Relaxed surfaces of Cs3Ga2BTe2S4 (C2/c)

Miller indices refer to the conventional cell with roughly a = 7.3 Å, b = 12.6 Å, c = 18.3 Å, beta = 114.0°. A slab's termination, or an adsorbate's site, needn't be the most stable one. Unless it was free, the lattice is the bulk crystal's, which may come from another functional.

A (110) slab (4 B, 12 Cs, 8 Ga, 16 S and 8 Te atoms), relaxed in r2SCAN+rVV10:
48
Lattice="7.3079 0 0 -3.2738 17.9224 0 0 0 26.7747" pbc="T T F"
Cs 1.922 11.732 8.285
Te 0.754 0.155 8.559
Cs 3.07 4.855 8.555
S -1.896 12.346 8.741
S -0.559 5.472 8.875
Cs 1.073 17.007 9.328
Te 3.834 8.462 9.552
Ga -1.246 7.22 10.131
Ga 5.324 10.551 10.13
S 3.18 14.394 10.057
S 5.303 2.919 10.321
B 4.842 13.361 10.306
Ga -2.79 16.217 10.414
Ga -0.112 1.69 10.503
B -0.787 4.462 10.524
Te 0.255 9.323 10.678
S -1.135 14.723 10.801
S 0.94 3.633 11.069
S 4.551 12.011 11.713
S 5.843 5.728 11.854
Te 3.649 17.783 12.361
Cs 1.025 12.596 12.545
Cs 2.146 6.537 12.745
Cs 3.132 1.421 12.769
Cs 5.478 9.371 14.03
Cs 4.492 14.487 14.006
Cs 6.599 3.313 14.229
Te 0.701 16.048 14.414
S 1.781 10.181 14.921
S 3.073 3.897 15.062
S -0.624 12.275 15.705
S 1.451 1.185 15.974
Te 0.06 6.585 16.097
B 1.103 11.447 16.25
Ga 0.428 14.218 16.272
Ga -0.168 17.613 16.361
B 2.782 2.547 16.469
S 2.321 12.989 16.453
Ga 2.3 5.358 16.645
Ga 1.562 8.688 16.644
S 4.443 1.514 16.718
Te 3.79 7.446 17.223
Cs 3.277 16.824 17.447
S 0.875 10.436 17.899
S 2.212 3.562 18.034
Cs 4.553 11.053 18.22
Te -0.438 15.753 18.216
Cs 5.702 4.176 18.49

A (11-2) slab (4 B, 12 Cs, 8 Ga, 16 S and 8 Te atoms), relaxed in r2SCAN+rVV10 with the first 20 atoms held:
48
Lattice="7.3079 0 0 -3.4027 18.3068 0 0 0 28.0537" pbc="T T F"
Cs 2.908 7.282 11.987
S -0.68 8.074 12.072
Ga 3.868 1.09 12.234
Ga -1.416 10.228 12.196
Te 2.914 3.512 12.569
S -0.702 17.648 13.117
S 5.64 0.348 13.425
Cs -1.989 14.419 13.542
S 1.664 15.459 13.628
B -0.944 8.104 14.025
B 1.002 17.259 14.029
S -1.606 9.904 14.425
Cs 2.047 10.945 14.512
S 5.128 6.709 14.629
S 0.76 7.715 14.937
Te 0.546 3.545 15.485
Ga -0.407 5.967 15.82
Ga 1.474 15.136 15.858
S 0.738 17.289 15.982
Cs -2.85 18.081 16.067
S 2.592 7.724 8.439
Cs -0.984 8.204 8.551
B 2.846 6.034 8.818
S 1.511 4.743 9.047
S 4.536 5.323 9.222
Te 4.117 1.15 9.595
Ga 3.254 3.602 9.969
S -2.734 14.947 9.982
Cs 0.922 15.625 10.256
Ga -2.246 12.913 10.378
Cs 0.485 0.115 10.581
Te 3.654 10.866 10.95
Te 0.098 12.067 11.058
Cs -0.736 4.582 11.95
Cs 4.197 2.474 16.103
Te -0.04 13.297 16.995
Te 3.712 14.498 17.103
Cs 2.976 6.941 17.473
Ga 2.304 12.45 17.676
Cs -0.865 9.738 17.797
Ga 0.206 3.454 18.085
S 2.792 10.416 18.072
Te -0.657 5.907 18.458
S 6.232 1.733 18.832
S 1.949 2.314 19.006
B 0.615 1.023 19.235
Cs 1.042 17.16 19.503
S -2.534 17.639 19.614

A (10-2) slab (8 B, 24 Cs, 16 Ga, 32 S and 16 Te atoms), relaxed in r2SCAN+rVV10:
96
Lattice="12.6949 0 0 0 18.7187 0 0 0 29.7955" pbc="T T F"
S 7.233 1.387 8.329
S 5.462 10.746 8.329
Cs 9.128 4.258 8.542
Cs 3.567 13.618 8.542
Te 4.882 6.495 8.816
Te 7.813 15.854 8.816
Ga 6.043 8.795 8.874
Ga 6.652 18.154 8.874
S 12.198 5.079 9.781
S 0.497 14.438 9.781
Cs 4.405 2.799 10.005
Cs 8.29 12.158 10.005
S 11.428 2.009 10.328
S 1.267 11.368 10.328
B 12.496 3.523 10.523
Te 8.002 8.341 10.482
B 0.199 12.882 10.523
Te 4.693 17.7 10.482
Ga 6.398 6.325 10.975
Ga 6.297 15.684 10.975
Cs 2.012 6.643 11.516
Cs 10.683 16.002 11.516
S 7.423 4.387 11.585
S 5.272 13.747 11.585
S 1.194 3.217 11.754
S 11.501 12.577 11.754
Cs 8.08 1.056 11.882
Cs 4.615 10.416 11.882
Ga 0.025 1.263 12.059
Ga 12.67 10.622 12.059
Te 11.341 8.409 12.244
Te 1.354 17.768 12.244
S 5.321 6.213 12.977
S 7.374 15.572 12.977
B 6.321 4.543 13.21
B 6.374 13.902 13.21
Cs 10.777 4.764 13.275
Cs 1.918 14.123 13.275
S 5.143 2.985 13.441
S 7.552 12.344 13.441
Te 11.237 1.066 14.194
Te 1.457 10.426 14.194
Cs 8.17 8.06 14.517
Ga 0.008 8.245 14.467
Cs 4.525 17.419 14.517
Ga 12.687 17.605 14.467
S 7.448 4.58 14.817
S 5.247 13.939 14.817
S 1.101 6.304 14.978
S 11.594 15.664 14.978
Ga 6.355 2.639 15.328
Cs 1.822 2.824 15.279
Ga 6.34 11.998 15.328
Cs 10.872 12.183 15.279
Te 7.805 0.458 15.602
Te 4.89 9.818 15.602
S 11.491 7.899 16.354
S 1.204 17.258 16.354
Cs 4.43 6.12 16.521
Cs 8.265 15.48 16.521
B 12.668 6.341 16.585
B 0.027 15.7 16.585
S 11.668 4.671 16.818
S 1.027 14.031 16.818
Te 4.994 2.475 17.552
Te 7.701 11.834 17.552
Ga 6.322 0.262 17.737
Ga 6.373 9.621 17.737
Cs 10.962 0.468 17.914
Cs 1.733 9.828 17.914
S 7.541 7.667 18.041
S 5.154 17.026 18.041
S 1.075 6.497 18.211
S 11.62 15.856 18.211
Cs 8.359 4.241 18.279
Cs 4.336 13.6 18.279
Ga 0.051 4.559 18.82
Ga 12.644 13.918 18.82
Te 1.655 2.543 19.314
B 6.149 7.361 19.273
Te 11.04 11.902 19.314
B 6.546 16.72 19.273
S 5.081 8.875 19.467
S 7.614 18.235 19.467
Cs 10.752 8.085 19.791
Cs 1.943 17.445 19.791
S 5.85 5.805 20.015
S 6.844 15.165 20.015
Ga 12.39 2.089 20.921
Ga 0.305 11.448 20.921
Te 11.23 4.389 20.979
Te 1.465 13.748 20.979
Cs 2.78 6.626 21.253
Cs 9.914 15.985 21.253
S 11.809 0.138 21.467
S 0.886 9.497 21.467

A (11-3) slab (6 B, 18 Cs, 12 Ga, 24 S and 12 Te atoms), relaxed in r2SCAN+rVV10:
72
Lattice="7.3079 0 0 0.1868 21.4671 0 0 0 33.4871" pbc="T T F"
Te 0.88 19.855 8.128
Cs 4.551 19.185 9.31
Cs 1.008 16.115 9.713
S 4.567 15.658 9.837
Cs 6.102 8.781 10.253
S 2.315 8.229 10.419
Ga 0.884 19.97 10.546
Ga 4.972 13.761 10.723
B 2.667 6.696 11.191
Te 3.554 11.816 11.58
Te 7.306 13.064 11.555
S 1.43 5.384 11.684
S 4.394 6.242 11.77
S 6.718 19.295 12.092
S 2.435 20.056 12.13
Ga 3.234 4.61 12.839
Te 4.319 2.233 12.948
Ga 5.725 11.576 13.056
S 1.585 17.114 13.146
B 1.087 19.006 13.104
Cs 5.381 16.279 13.33
S 6.447 9.543 13.768
Cs 2.75 8.777 13.946
Cs 0.684 1.48 14
Cs 6.498 6.082 14.525
Cs 4.646 20.336 14.895
Cs 1.932 13.081 15.021
S 0.878 19.586 14.951
S 5.505 12.119 15.246
Te 2.856 5.03 15.402
Ga 1.495 17.441 15.384
Ga 4.024 2.704 15.53
B 6.18 10.301 15.566
S 0.563 10.283 16.573
S 4.936 9.241 16.655
Te 3.73 17.083 16.664
S 5.833 2.308 16.832
Te 7.226 15.933 16.823
S 2.898 1.266 16.914
B 4.588 1.248 17.921
Ga 6.745 8.845 17.957
Te 0.605 6.519 18.085
Ga 2.152 15.575 18.103
S 5.451 20.897 18.242
S 2.769 13.43 18.536
Cs 1.715 19.935 18.467
Cs 6.309 12.68 18.593
Cs 4.271 5.466 18.962
Cs 0.71 2.772 19.542
Cs 2.777 10.069 19.487
S 4.321 2.006 19.719
Cs 5.575 16.737 20.157
S 2.062 15.902 20.341
B 2.56 14.01 20.383
Ga 5.23 21.44 20.431
Te 6.449 9.315 20.539
Ga 0.226 6.939 20.648
S 1.213 12.96 21.357
S 4.238 13.721 21.395
S 6.375 5.307 21.717
S 2.031 6.165 21.803
Te 3.649 19.952 21.932
Te 7.401 21.2 21.907
B 0.793 4.853 22.297
Ga 5.983 19.255 22.764
Ga 2.764 13.046 22.941
S 1.146 3.32 23.068
Cs 4.667 2.768 23.234
S 6.388 17.358 23.65
Cs 2.639 16.901 23.774
Cs 6.404 13.831 24.178
Te 2.767 13.161 25.359

A (11-3) slab (10 B, 30 Cs, 20 Ga, 40 S and 20 Te atoms), relaxed in r2SCAN+rVV10:
120
Lattice="7.3079 0 0 0.1868 21.4671 0 0 0 43.4389" pbc="T T F"
Te 0.821 19.928 8.137
Cs 4.5 19.221 9.321
Cs 1.033 16.185 9.724
S 4.617 15.711 9.851
S 2.517 8.248 10.225
Cs 6.274 8.746 10.167
Ga 0.816 20.008 10.555
Ga 5.055 13.823 10.737
B 2.803 6.744 11.075
Te 3.645 11.877 11.597
Te 7.389 13.156 11.601
S 1.5 5.533 11.652
S 4.505 6.232 11.679
S 6.675 19.26 12.092
S 2.363 20.107 12.139
Ga 3.27 4.714 12.829
Te 4.251 2.293 12.99
Ga 5.83 11.597 13.044
B 1.048 19.011 13.112
S 1.61 17.14 13.162
Cs 5.403 16.279 13.391
S 6.59 9.536 13.622
Cs 2.872 8.805 13.77
Cs 0.614 1.503 14.052
Cs 6.558 6.151 14.5
Cs 4.541 20.368 14.835
S 0.804 19.57 14.957
Cs 2.035 13.046 15.091
S 5.631 11.999 15.27
Te 2.917 5.198 15.388
Ga 1.497 17.437 15.406
B 6.319 10.173 15.463
Ga 3.956 2.816 15.559
S 5.093 9.022 16.478
S 0.711 10.103 16.463
Te 3.727 17.118 16.712
S 2.781 1.385 16.912
S 5.73 2.395 16.909
Te 7.26 15.899 16.851
Ga 6.879 8.663 17.815
B 4.47 1.281 17.912
S 5.312 20.908 18.105
Te 0.569 6.253 18.168
Ga 2.19 15.559 18.163
Cs 1.634 19.961 18.338
S 2.911 13.45 18.592
Cs 6.48 12.666 18.667
Cs 4.207 5.369 19.113
Cs 2.852 10.029 19.309
Cs 0.59 2.714 19.65
S 4.193 1.912 19.765
Cs 5.659 16.862 20.231
Te 6.498 9.264 20.331
Ga 5.082 21.279 20.317
S 2.018 15.845 20.398
B 2.66 13.994 20.475
Ga 0.149 6.845 20.677
S 1.412 12.817 21.416
S 4.363 13.848 21.453
Te 7.296 20.981 21.672
Te 3.53 19.734 21.767
S 6.277 5.4 21.986
S 1.919 6.431 22.023
Ga 3.182 12.403 22.762
S 1.314 3.403 23.041
B 0.672 5.254 22.964
Te 4.142 9.984 23.108
Ga 5.744 19.436 23.122
Cs 4.981 2.386 23.208
S 6.447 17.336 23.674
Cs 2.741 16.534 23.789
Cs 0.48 9.219 24.13
Cs 6.433 13.879 24.326
S 0.42 5.798 24.847
Cs 4.159 6.582 24.772
Cs 1.884 20.754 25.101
Ga 1.142 3.689 25.276
Te 2.762 12.995 25.271
S 5.515 19.807 25.334
B 6.17 17.967 25.527
Ga 3.761 10.585 25.624
S 4.91 16.853 26.53
S 0.551 17.863 26.527
Te 3.38 3.349 26.588
Te 6.913 2.13 26.727
S 2.621 9.145 26.976
S 5.546 10.226 26.961
Ga 6.684 16.432 27.88
Ga 1.835 1.811 28.033
B 4.321 9.075 27.976
Te 0.414 14.05 28.051
S 5.008 7.249 28.168
Cs 1.296 6.202 28.348
S 2.715 21.145 28.482
Cs 6.285 20.347 28.604
Cs 4.082 13.097 28.939
Cs 2.718 17.745 29.387
Cs 0.459 10.443 29.669
S 4.05 9.712 29.817
Cs 5.237 2.969 30.048
B 2.284 0.237 30.327
S 1.722 2.108 30.277
Ga 4.81 7.651 30.395
Te 6.389 16.955 30.449
Ga 7.37 14.534 30.61
S 1.155 20.608 31.3
S 4.151 21.455 31.347
Te 3.251 6.092 31.837
Te 6.995 7.371 31.842
S 6.135 13.016 31.759
S 1.832 13.715 31.787
B 0.528 12.504 32.364
Ga 5.584 5.425 32.702
Ga 2.703 20.707 32.884
S 0.815 11 33.213
Cs 4.366 10.502 33.272
S 6.022 3.537 33.588
Cs 2.298 3.063 33.715
Cs 6.14 0.027 34.118
Te 2.698 20.787 35.302

A (22-5) slab (8 B, 24 Cs, 16 Ga, 32 S and 16 Te atoms), relaxed in r2SCAN+rVV10 with the first 40 atoms held:
96
Lattice="7.3079 0 0 -3.2159 39.4002 0 0 0 29.7685" pbc="T T F"
S 4.478 5.87 12.453
Cs 3.18 23.606 12.565
S -1.739 34.631 12.723
Cs 1.916 33.589 12.791
B -2.401 36.47 12.853
Te -0.488 22.658 13.445
Te 3.66 11.62 13.514
Te 0.116 12.866 13.543
Ga 0.465 20.213 13.472
Te 4.265 1.827 13.612
Ga 3.311 4.273 13.585
B 2.962 27.416 14.205
S 2.299 29.255 14.334
Cs -1.355 30.297 14.266
Cs 0.596 0.88 14.492
S -0.702 18.615 14.604
Cs 1.055 37.585 14.747
Ga 5.892 11.14 14.792
S 2.238 19.656 14.76
S -2.665 36.789 14.78
Cs 2.908 8.196 15.022
S -0.68 8.991 14.988
S 1.725 26.125 15.009
Ga -1.929 34.641 14.976
S 4.665 27.166 15.165
Cs 6.583 5.501 15.276
S 1.664 16.526 15.434
Cs 5.319 15.484 15.503
B 1.002 18.365 15.564
Ga 3.868 2.108 16.183
Te 2.914 4.553 16.156
Te 3.847 32.915 16.225
Te 4.451 23.123 16.323
Ga 3.498 25.568 16.297
Te 0.303 34.161 16.254
B 6.364 9.311 16.916
S 5.702 11.15 17.045
Cs 2.047 12.192 16.977
Cs 0.783 22.175 17.203
S 2.701 0.51 17.315
Te -2.687 37.98 8.042
S -0.858 26.181 8.698
Cs 2.885 26.704 8.758
Cs 1.004 37.128 9.148
S 1.191 33.546 9.158
Cs -2.419 34.103 9.202
B -0.588 24.569 9.328
S 5.403 23.311 9.749
S 1.107 23.945 9.836
Ga 1.646 31.598 9.876
Ga -2.695 37.768 10.453
Te 0.208 29.667 10.729
Te 3.974 30.834 10.675
Te 0.72 19.88 10.852
Ga -0.159 22.354 10.858
Cs 6.212 8.636 11.448
S 2.439 8.107 11.481
S 4.611 15.471 11.887
S 3.219 36.717 11.862
Cs 4.393 19.004 11.995
S -1.149 37.739 12.038
B 2.751 6.477 12.055
Cs 0.943 16.198 12.074
Ga 2.434 29.195 12.05
Cs -0.508 26.301 12.266
S 3.207 27.077 12.287
S 1.492 5.183 12.509
Ga 5.096 13.54 12.635
Ga -1.133 32.241 17.133
S 5.687 1.198 17.259
S 0.756 18.704 17.482
Cs 4.471 19.48 17.503
S 5.113 8.042 17.73
Ga 1.529 16.586 17.718
Cs 3.02 29.582 17.694
B 1.212 39.304 17.714
Cs -0.43 26.777 17.774
S 0.745 9.063 17.906
S -0.647 30.31 17.882
Cs -2.249 37.145 18.321
S 1.525 37.674 18.287
Ga 4.122 23.427 18.911
Te 3.243 25.901 18.916
Te 3.755 16.114 19.04
Te -0.011 14.947 19.094
Ga -0.649 8.013 19.316
Ga 2.317 14.182 19.892
S 2.856 21.835 19.933
S -1.44 22.469 20.02
B 4.551 21.212 20.441
Cs 2.959 8.653 20.621
Cs -0.926 11.678 20.567
S 2.772 12.235 20.61
Cs 1.078 19.077 21.01
S 4.821 19.6 21.07
Te 6.65 7.801 21.726

A (22-5) slab (12 B, 36 Cs, 24 Ga, 48 S and 24 Te atoms), relaxed in r2SCAN+rVV10 with the first 40 atoms held:
144
Lattice="7.3079 0 0 -3.2159 39.4002 0 0 0 35.1907" pbc="T T F"
S 4.665 27.166 15.165
Cs 6.583 5.501 15.276
S 1.664 16.526 15.434
Cs 5.319 15.484 15.503
B 1.002 18.365 15.564
Ga 3.868 2.108 16.183
Te 2.914 4.553 16.156
Te 3.847 32.915 16.225
Te 4.451 23.123 16.323
Ga 3.498 25.568 16.297
Te 0.303 34.161 16.254
B 6.364 9.311 16.916
S 5.702 11.15 17.045
Cs 2.047 12.192 16.977
Cs 0.783 22.175 17.203
S 2.701 0.51 17.315
S 5.64 1.551 17.471
S 0.738 18.685 17.491
Cs 4.458 19.48 17.458
Ga -1.229 32.435 17.503
S 5.128 8.02 17.72
Ga 1.474 16.536 17.687
Cs 3.095 29.491 17.733
S -0.493 30.287 17.7
S 0.76 9.061 17.876
Cs -0.538 26.796 17.987
S 1.851 37.821 18.146
Cs -1.803 36.779 18.214
B 4.404 0.26 18.275
Te -0.059 14.81 18.937
Ga 4.055 23.403 18.894
Te 3.101 25.849 18.867
Te 0.546 5.018 19.035
Ga -0.407 7.463 19.008
Te 3.706 16.056 18.965
B -0.757 30.606 19.627
Cs 2.234 33.487 19.688
S -1.419 32.446 19.756
Cs 4.186 4.07 19.914
S 2.888 21.806 20.026
Te -2.626 38.021 8.136
S -0.817 26.137 8.713
Cs 2.926 26.58 8.754
Cs -2.388 34.122 9.208
Cs 1.051 37.19 9.237
S 1.207 33.613 9.305
B -0.577 24.526 9.355
S 5.387 23.294 9.773
S 1.107 23.879 9.874
Ga 1.669 31.64 9.966
Ga -2.636 37.837 10.548
Te 0.274 29.595 10.589
Te 0.693 19.809 10.79
Te 4.006 30.9 10.761
Ga -0.186 22.29 10.853
S 2.536 8.111 11.407
Cs 6.291 8.63 11.46
S 4.531 15.467 11.909
B 2.818 6.503 12.04
Cs 4.367 18.964 11.988
Ga 2.468 29.144 11.979
S 3.222 36.914 11.987
Cs 0.9 16.135 12.074
S -1.096 37.768 12.141
Cs -0.492 26.266 12.289
S 3.238 27.023 12.265
S 1.512 5.232 12.459
S 4.516 5.897 12.556
Ga 5.013 13.509 12.595
Cs 3.127 23.569 12.7
S -1.82 34.683 12.739
Cs 1.981 33.797 12.868
B -2.399 36.538 12.954
Te 3.598 11.567 13.45
Te 0.046 12.757 13.369
Ga 0.461 20.131 13.394
Te -0.527 22.535 13.443
Te 4.198 1.846 13.554
Ga 3.266 4.287 13.571
B 2.966 27.395 14.18
S 2.293 29.232 14.244
Cs -1.342 30.273 14.186
Cs 0.553 0.95 14.498
S -0.696 18.57 14.595
S 2.223 19.655 14.746
Ga 5.835 11.099 14.762
Cs 1.071 37.68 14.85
S -2.643 36.823 14.86
Cs 2.898 8.194 14.992
S -0.69 8.985 14.995
S 1.722 26.128 15.018
Ga -1.931 34.651 15
S 4.15 0.586 20.196
Cs 0.562 1.377 20.199
Ga 2.176 14.32 20.191
S -1.477 22.843 20.173
Cs -0.826 11.291 20.341
S 2.888 12.148 20.331
S -1.979 29.316 20.445
Ga 1.718 37.873 20.429
S 0.94 30.401 20.595
Cs 2.908 8.621 20.692
S 5.259 19.739 20.947
Cs 1.587 18.699 21.005
B 4.587 21.576 21.011
Ga 0.194 5.284 21.62
Te 6.57 7.725 21.637
Te 0.772 26.436 21.748
Te 3.955 37.404 21.741
Ga -0.216 28.84 21.796
Te 0.198 36.214 21.821
B 2.644 12.434 22.237
Cs 5.571 15.174 22.323
S 2.064 14.289 22.452
Cs 4.426 25.403 22.491
S 6.252 3.674 22.635
Ga 2.539 35.462 22.596
S 1.949 4.339 22.732
S 4.314 21.948 22.926
Cs 0.737 22.705 22.901
S 1.341 11.204 23.05
Cs -0.655 32.836 23.117
B 0.643 3.068 23.151
S 4.331 12.057 23.204
Ga 5.085 19.828 23.212
Cs 3.185 30.007 23.203
S 3.021 33.504 23.282
Cs 4.477 0.941 23.73
S 0.924 1.46 23.784
Ga 0.43 26.681 24.337
Te 3.547 18.072 24.43
Te -0.449 29.162 24.4
Ga 2.88 11.134 24.642
Te -0.029 19.376 24.602
Ga 5.883 17.331 25.225
S -0.862 25.092 25.317
S 2.166 25.677 25.418
B 0.822 24.445 25.836
S -0.962 15.358 25.886
Cs -0.807 11.781 25.954
Cs 2.632 14.849 25.983
Cs 4.626 22.391 26.436
S 1.062 22.834 26.478
Te 2.871 10.95 27.055

A (001) slab (2 B, 6 Cs, 4 Ga, 8 S and 4 Te atoms), relaxed in r2SCAN+rVV10 with the first 11 atoms held:
24
Lattice="7.3079 0 0 -3.7184 6.2912 0 0 0 32.5414" pbc="T T F"
Te 2.312 1.081 12.607
Te 0.962 4.656 13.667
Ga 1.359 2.298 14.728
Cs 4.63 4.378 14.929
S -0.414 1.471 15.862
S 2.526 2.133 16.68
B 0.822 1.432 17.382
Cs 0.956 5.526 17.382
S -2.633 5.901 18.084
S 0.16 2.477 18.902
Cs 3.813 2.946 19.834
S 2.231 6.251 8.224
Cs 2.256 0.251 8.606
B 2.226 4.896 9.334
S 0.759 3.769 9.631
S 3.635 4.496 10.516
Cs 5.928 1.551 11.347
Ga 1.92 3.425 11.576
Ga 0.371 0.546 20.047
Te 1.704 5.988 21.107
Te 1.888 0.341 22.194
Ga 3.453 5.235 22.863
Cs -0.215 3.323 23.571
S 3.385 3.538 24.087

A (11-1) slab (4 B, 12 Cs, 8 Ga, 16 S and 8 Te atoms), relaxed in r2SCAN+rVV10 with the first 18 atoms held:
48
Lattice="7.3079 0 0 0.3157 16.9881 0 0 0 28.2077" pbc="T T F"
Te 6.633 0.588 11.729
Cs 6.627 4.329 12.477
Ga 1.603 10.17 12.522
S 3.038 5.043 12.828
Te 7.378 8.056 12.792
Te 3.835 9.137 13.414
S 0.867 12.15 13.378
Ga 2.302 7.023 13.685
Cs 4.587 12.864 13.73
Te 4.58 16.605 14.478
B 2.775 4.401 14.673
S 1.539 2.883 14.761
Cs 0.912 15.352 14.797
S 4.478 3.722 15.396
Ga 3.311 1.777 15.625
S 2.112 5.954 15.667
Cs 5.766 6.901 16.106
Cs 1.729 10.497 16.388
Te 0.659 16.44 8.078
S 5.142 3.074 8.931
Cs 4.346 15.202 8.865
B 6.493 4.348 9.07
S 0.858 3.513 9.191
S 6.261 6.091 9.223
Ga 6.884 1.623 9.334
Cs 2.647 6.332 9.655
Cs 5.758 10.034 10.064
S 1.776 11.252 10.531
Ga 0.489 15.405 10.502
S 6.66 13.439 10.81
B 1.073 12.79 11.527
S 2.258 14.352 11.46
Cs 2.943 1.821 11.551
S 5.388 11.337 16.9
Ga 4.253 15.603 16.88
S 3.093 13.656 17.059
Cs 6.684 2.194 17.529
S 6.077 14.454 17.529
B 4.807 12.967 17.806
Te 3.001 0.788 18.065
Cs 2.927 4.721 18.797
Ga 5.281 10.461 19.012
S 6.647 5.261 19.25
Te 3.803 8.293 19.35
Ga 6.154 7.304 19.646
S 4.608 12.508 19.689
Te 0.256 9.433 19.865
Cs 0.987 13.235 19.879
